Relaxed structures from a DFT study of a stack of α-In2Se3-type Ga2Se3 (fourfold side down), α-In2Se3-type Ga2Se3 (fourfold side up) and α-In2Se3-type Ga2Se3 (fourfold side up) (bottom to top) in AbBcA BaCcB CbAaC stacking; sites lettered from the bottom, anions in capitals

They can include metastable forms, forms that only their symmetry keeps from distorting, and reference structures, such as a clean host or a free molecule. Many lattices were held, and may come from another functional.

A free-standing sheet (6 Ga and 9 Se atoms), relaxed in r2SCAN+rVV10:
15
Lattice="3.2704 -1.8882 0 3.2704 1.8882 0 0 0 40" pbc="T T F"
Se 0 0 7.33
Ga 2.18 0 8.463
Se 2.18 0 10.786
Ga 4.361 0 12.386
Se 0 0 13.62
Se 2.18 0 16.832
Ga 0 0 18.066
Se 4.361 0 19.664
Ga 4.361 0 21.988
Se 2.18 0 23.119
Se 4.361 0 26.404
Ga 2.18 0 27.638
Se 0 0 29.237
Ga 0 0 31.561
Se 4.361 0 32.693

A free-standing sheet (6 Ga and 9 Se atoms), relaxed in rev-vdW-DF2:
15
Lattice="3.2977 -1.9039 0 3.2977 1.9039 0 0 0 40" pbc="T T F"
Se 0 0 7.326
Ga 2.198 0 8.48
Se 2.198 0 10.834
Ga 4.397 0 12.436
Se 0 0 13.693
Se 2.198 0 16.778
Ga 0 0 18.039
Se 4.397 0 19.633
Ga 4.397 0 21.991
Se 2.198 0 23.143
Se 4.397 0 26.347
Ga 2.198 0 27.606
Se 0 0 29.201
Ga 0 0 31.557
Se 4.397 0 32.709

A free-standing sheet (6 Ga and 9 Se atoms), relaxed in optB86b-vdW:
15
Lattice="3.2911 -1.9001 0 3.2911 1.9001 0 0 0 40" pbc="T T F"
Se 0 0 7.325
Ga 2.194 0 8.481
Se 2.194 0 10.832
Ga 4.388 0 12.432
Se 0 0 13.69
Se 2.194 0 16.78
Ga 0 0 18.042
Se 4.388 0 19.635
Ga 4.388 0 21.99
Se 2.194 0 23.144
Se 4.388 0 26.348
Ga 2.194 0 27.608
Se 0 0 29.202
Ga 0 0 31.556
Se 4.388 0 32.71

A free-standing sheet (6 Ga and 9 Se atoms), relaxed in LDA:
15
Lattice="3.2352 -1.8678 0 3.2352 1.8678 0 0 0 40" pbc="T T F"
Se 0 0 7.596
Ga 2.157 0 8.732
Se 2.157 0 11.051
Ga 4.314 0 12.618
Se 0 0 13.86
Se 2.157 0 16.829
Ga 0 0 18.076
Se 4.314 0 19.634
Ga 4.314 0 21.958
Se 2.157 0 23.093
Se 4.314 0 26.179
Ga 2.157 0 27.423
Se 0 0 28.983
Ga 0 0 31.303
Se 4.314 0 32.438
